Relaxed structures: Pnma SrCO3(100) on Fd-3m Si(111)

2 cells of SrCO3(100) on 7 of Si(111), with [011] along [2-31]; the film is strained by +4.7% and −0.5% in the plane and −2.0% along its normal. The learned potential PET-MAD placed the film on the substrate, for up to three pairs of terminations. DFT then relaxed up to 6 Å on each side of the interface, with the rest of the substrate held and the rest of the film rigid, and the same atoms of each slab alone.

The interface (28 C, 7 H, 84 O, 112 Si and 28 Sr atoms), relaxed in r2SCAN+rVV10:
259
Lattice="-1.9202 9.9774 0 -7.6806 -6.6516 0 0 0 60.48" pbc="T T F"
H -5.749 -3.32 7.453
H -7.669 0.006 7.453
H -3.829 0.006 7.453
H -9.589 3.332 7.453
H -5.749 3.332 7.453
H -1.909 3.332 7.453
H -3.829 6.657 7.453
Si -5.752 -3.322 8.947
Si -7.672 0.004 8.947
Si -3.832 0.004 8.947
Si -9.592 3.33 8.947
Si -5.752 3.33 8.947
Si -1.911 3.33 8.947
Si -3.832 6.655 8.947
Si -7.673 -2.215 9.703
Si -3.833 -2.215 9.703
Si -5.753 1.111 9.703
Si -1.913 1.111 9.703
Si -7.673 4.437 9.703
Si -3.833 4.437 9.703
Si -1.912 7.763 9.703
Si -7.671 -2.214 12.052
Si -3.831 -2.214 12.052
Si -5.751 1.112 12.052
Si -1.911 1.112 12.052
Si -7.671 4.438 12.052
Si -3.831 4.438 12.052
Si -1.911 7.764 12.052
Si -7.671 -4.431 12.831
Si -5.751 -1.106 12.831
Si -1.911 -1.106 12.831
Si -7.671 2.22 12.831
Si -3.831 2.22 12.831
Si -5.751 5.546 12.831
Si -1.91 5.546 12.831
Si -7.681 -4.434 15.178
Si -5.76 -1.109 15.178
Si -1.92 -1.109 15.178
Si -7.681 2.217 15.178
Si -3.84 2.217 15.178
Si -5.76 5.543 15.178
Si -1.92 5.543 15.178
Si -5.76 -3.326 15.962
Si -7.681 0 15.962
Si -3.84 0 15.962
Si 0 0 15.962
Si -5.76 3.326 15.962
Si -1.92 3.326 15.962
Si -3.84 6.652 15.962
Si -5.76 -3.326 18.314
Si -7.681 0 18.314
Si -3.84 0 18.314
Si 0 0 18.314
Si -5.76 3.326 18.314
Si -1.92 3.326 18.314
Si -3.84 6.652 18.314
Si -7.681 -2.217 19.097
Si -3.84 -2.217 19.097
Si -5.76 1.109 19.097
Si -1.92 1.109 19.097
Si -7.681 4.434 19.097
Si -3.84 4.434 19.097
Si -1.92 7.76 19.097
Si -7.681 -2.217 21.449
Si -3.84 -2.217 21.449
Si -5.76 1.109 21.449
Si -1.92 1.109 21.449
Si -7.681 4.434 21.449
Si -3.84 4.434 21.449
Si -1.92 7.76 21.449
Si -7.681 -4.434 22.233
Si -5.76 -1.109 22.233
Si -1.92 -1.109 22.233
Si -7.681 2.217 22.233
Si -3.84 2.217 22.233
Si -5.76 5.543 22.233
Si -1.92 5.543 22.233
Si -7.681 -4.434 24.585
Si -5.76 -1.109 24.585
Si -1.92 -1.109 24.585
Si -7.681 2.217 24.585
Si -3.84 2.217 24.585
Si -5.76 5.543 24.585
Si -1.92 5.543 24.585
Si -5.76 -3.326 25.369
Si -7.681 0 25.369
Si -3.84 0 25.369
Si 0 0 25.369
Si -5.76 3.326 25.369
Si -1.92 3.326 25.369
Si -3.84 6.652 25.369
Si -5.785 -3.343 27.709
Si -7.667 -0.006 27.727
Si -3.837 0.032 27.699
Si -0.011 0.029 27.745
Si -5.758 3.319 27.725
Si -3.822 6.634 27.719
Si -1.912 3.292 27.764
Si -3.852 -2.205 28.349
Si -7.686 -2.214 28.523
Si -5.755 1.109 28.522
Si -7.662 4.431 28.531
Si -3.831 4.417 28.512
Si -1.905 7.776 28.463
Si -1.938 1.069 28.626
Si -3.976 -2.127 30.645
Si -1.881 7.726 30.836
Si -7.591 -2.257 30.896
Si -5.655 1.053 30.871
Si -3.793 4.36 30.889
Si -7.728 4.482 30.91
Si -1.96 1.138 31.052
Si -5.723 5.65 31.385
Si -1.992 -1.239 31.478
Si -7.583 2.203 31.521
Si -1.842 5.501 31.535
Si -7.694 -4.413 31.795
Si -5.75 -1.111 31.83
Si -3.891 2.214 31.947
O -5.475 6.088 33.156
O -4.186 7.985 33.23
O -7.518 2.181 33.307
C -4.361 6.708 33.512
C -8.207 3.198 33.92
O -9.414 2.97 34.19
O -7.559 4.229 34.211
O -3.54 6.068 34.184
Sr -4.301 -0.936 34.706
Sr -8.956 0.423 34.709
Sr -5.059 3.828 34.695
Sr -7.976 -4.499 34.885
O -6.156 -2.643 35.646
O -8.287 -1.964 35.637
O -6.643 -0.462 35.647
O -2.386 0.672 35.619
C -7.028 -1.696 35.657
O -4.482 1.439 35.675
C -3.209 1.663 35.672
O -2.773 2.869 35.685
O -3.073 -2.353 36.517
C -4.153 6.649 36.638
O -8.345 2.062 36.71
O -4.579 5.437 36.714
C -7.94 3.284 36.767
O -6.679 3.544 36.801
O -2.893 6.897 36.759
O -6.88 -5.731 36.859
Sr -5.09 -3.923 37.641
Sr -1.247 -0.598 37.614
Sr -6.062 1.092 37.672
Sr -2.235 4.424 37.653
O -7.451 -2.891 38.537
O -3.599 0.43 38.542
O -1.914 1.891 38.535
C -7.03 -1.676 38.567
O -5.765 -1.431 38.55
O -7.876 -0.699 38.559
C -3.177 1.646 38.571
O -4.024 2.621 38.577
O -9.228 2.964 39.614
C -7.972 3.268 39.608
O -7.608 4.507 39.619
O -5.388 6.289 39.614
C -4.132 6.594 39.608
O -3.768 7.833 39.619
O -7.076 2.33 39.651
O -3.236 5.656 39.651
Sr -7.985 -4.461 40.521
Sr -4.145 -1.135 40.521
Sr -8.945 0.527 40.565
Sr -5.105 3.853 40.565
O -6.117 -2.661 41.435
O -2.277 0.665 41.435
O -8.267 -2.024 41.47
C -7.01 -1.72 41.475
O -6.649 -0.481 41.466
O -4.427 1.302 41.47
C -3.17 1.605 41.475
O -2.808 2.845 41.466
O -6.986 -5.695 42.548
O -3.146 -2.369 42.548
O -8.373 2.105 42.52
C -8.012 3.343 42.508
O -6.755 3.649 42.513
O -4.533 5.43 42.52
C -4.172 6.669 42.508
O -2.915 6.975 42.513
Sr -6.076 1.097 43.419
Sr -2.236 4.423 43.419
Sr -5.116 -3.893 43.461
Sr -1.276 -0.567 43.461
O -7.943 -0.704 44.334
O -4.103 2.622 44.334
O -7.412 -2.884 44.363
C -7.051 -1.645 44.372
O -5.794 -1.34 44.368
O -3.572 0.442 44.363
C -3.21 1.681 44.372
O -1.954 1.986 44.368
O -7.076 2.33 45.446
O -9.228 2.964 45.41
C -7.972 3.268 45.404
O -7.608 4.507 45.415
O -3.236 5.656 45.446
O -5.388 6.289 45.41
C -4.132 6.594 45.404
O -3.768 7.833 45.415
Sr -7.985 -4.461 46.316
Sr -4.145 -1.135 46.316
Sr -8.945 0.527 46.361
Sr -5.105 3.853 46.361
O -6.117 -2.661 47.231
O -2.277 0.665 47.231
O -8.267 -2.024 47.266
C -7.01 -1.72 47.271
O -6.649 -0.481 47.262
O -4.427 1.302 47.266
C -3.17 1.605 47.271
O -2.808 2.845 47.262
C -8.008 3.34 48.347
C -4.168 6.666 48.347
O -6.932 -5.664 48.383
O -3.091 -2.338 48.383
O -8.428 2.123 48.361
O -6.743 3.583 48.356
O -4.588 5.448 48.361
O -2.902 6.909 48.356
Sr -6.082 1.094 49.196
Sr -2.242 4.42 49.196
Sr -5.124 -3.872 49.32
Sr -1.284 -0.546 49.32
O -7.898 -0.684 50.023
O -4.057 2.641 50.023
O -7.467 -2.87 50.112
C -7.046 -1.659 50.104
O -5.789 -1.405 50.1
O -3.627 0.456 50.112
C -3.206 1.667 50.104
O -1.948 1.921 50.1
O -7.146 2.331 51.248
O -3.306 5.656 51.248
C -7.997 3.309 51.299
C -4.157 6.635 51.299
O -9.253 3.053 51.355
O -7.57 4.518 51.352
O -5.413 6.379 51.355
O -3.729 7.844 51.352
Sr -8.885 0.454 51.955
Sr -5.045 3.779 51.955
Sr -8.134 -4.28 52.192
Sr -4.294 -0.954 52.192
O -8.354 -1.844 52.902
O -6.678 -0.386 52.882
O -4.513 1.482 52.902
O -2.837 2.94 52.882
O -6.243 -2.576 52.99
C -7.088 -1.606 52.956
O -2.402 0.75 52.99
C -3.247 1.72 52.956

The strained slab of Pnma SrCO3(100) alone (28 C, 84 O and 28 Sr atoms), relaxed in r2SCAN+rVV10:
140
Lattice="-1.9202 9.9774 0 -7.6806 -6.6516 0 0 0 33.6" pbc="T T F"
O -7.202 2.384 7.266
C -8.045 3.356 7.298
O -3.377 5.728 7.261
C -4.22 6.7 7.298
O -9.314 3.122 7.353
O -7.633 4.58 7.362
O -5.489 6.464 7.354
O -3.806 7.923 7.363
Sr -5.261 4.029 8.066
Sr -1.428 7.348 8.066
Sr -7.918 -4.556 8.277
Sr -4.095 -1.21 8.271
O -8.304 -1.937 8.894
C -7.046 -1.684 8.945
O -6.614 -0.475 8.895
O -4.46 1.395 8.893
C -3.201 1.645 8.945
O -2.767 2.853 8.895
O -6.196 -2.666 8.995
O -2.354 0.661 8.995
O -8.442 2.108 10.139
C -8.02 3.32 10.145
O -6.762 3.576 10.144
O -4.604 5.437 10.139
C -4.183 6.65 10.142
O -2.924 6.904 10.144
O -6.952 -5.682 10.224
O -3.115 -2.352 10.218
Sr -6.091 1.107 10.919
Sr -2.25 4.432 10.919
Sr -5.131 -3.902 11.045
Sr -1.292 -0.578 11.045
O -7.482 -2.873 11.889
C -7.058 -1.656 11.9
O -5.792 -1.413 11.892
O -7.902 -0.68 11.864
O -3.642 0.453 11.89
C -3.218 1.67 11.9
O -1.952 1.912 11.891
O -4.061 2.646 11.863
O -7.083 2.321 13.011
O -9.235 2.955 12.974
C -7.979 3.26 12.968
O -7.615 4.499 12.979
O -3.243 5.647 13.011
O -5.395 6.281 12.974
C -4.139 6.586 12.968
O -3.775 7.825 12.979
Sr -7.993 -4.469 13.881
Sr -4.152 -1.143 13.881
Sr -8.953 0.519 13.925
Sr -5.112 3.844 13.925
O -6.125 -2.67 14.795
O -8.274 -2.033 14.83
C -7.017 -1.729 14.835
O -6.656 -0.489 14.826
O -2.284 0.656 14.795
O -4.434 1.293 14.83
C -3.177 1.597 14.835
O -2.816 2.836 14.826
O -6.993 -5.703 15.908
O -3.153 -2.378 15.908
O -8.38 2.096 15.88
C -8.02 3.335 15.868
O -6.762 3.64 15.873
O -4.54 5.422 15.88
C -4.179 6.661 15.868
O -2.922 6.966 15.873
Sr -5.124 -3.901 16.822
Sr -1.283 -0.575 16.822
Sr -6.083 1.089 16.779
Sr -2.243 4.415 16.779
O -7.42 -2.893 17.723
C -7.058 -1.653 17.732
O -5.801 -1.348 17.728
O -7.95 -0.712 17.694
O -3.579 0.433 17.723
C -3.217 1.672 17.732
O -1.961 1.977 17.728
O -4.11 2.614 17.694
O -7.083 2.321 18.806
O -9.235 2.955 18.77
C -7.979 3.26 18.764
O -7.615 4.499 18.775
O -3.243 5.647 18.806
O -5.395 6.281 18.77
C -4.139 6.586 18.764
O -3.775 7.825 18.775
Sr -7.993 -4.469 19.677
Sr -4.152 -1.143 19.677
Sr -8.953 0.519 19.721
Sr -5.112 3.844 19.721
O -6.125 -2.67 20.591
O -8.274 -2.033 20.626
C -7.017 -1.729 20.631
O -6.656 -0.489 20.622
O -2.284 0.656 20.591
O -4.434 1.293 20.626
C -3.177 1.597 20.631
O -2.816 2.836 20.622
O -6.939 -5.672 21.744
O -3.099 -2.346 21.744
O -8.436 2.114 21.721
C -8.015 3.331 21.707
O -6.75 3.574 21.716
O -4.595 5.44 21.721
C -4.175 6.657 21.707
O -2.91 6.9 21.716
Sr -6.09 1.086 22.556
Sr -2.249 4.412 22.556
Sr -5.131 -3.881 22.68
Sr -1.291 -0.555 22.68
O -7.905 -0.693 23.383
O -4.064 2.633 23.383
O -7.474 -2.879 23.472
C -7.053 -1.667 23.465
O -5.796 -1.413 23.46
O -3.634 0.447 23.472
C -3.213 1.658 23.465
O -1.956 1.912 23.46
O -7.154 2.322 24.608
O -3.313 5.648 24.608
O -9.261 3.045 24.715
C -8.004 3.3 24.659
O -7.577 4.509 24.712
O -5.42 6.371 24.715
C -4.164 6.626 24.659
O -3.737 7.835 24.712
Sr -8.892 0.445 25.315
Sr -5.052 3.771 25.315
Sr -4.301 -0.962 25.552
Sr -0.461 2.364 25.552
O -6.685 -0.394 26.242
O -2.844 2.932 26.242
O -8.361 -1.853 26.263
C -7.095 -1.615 26.317
O -4.521 1.473 26.263
C -3.255 1.711 26.317
O -6.25 -2.585 26.35
O -2.409 0.741 26.35
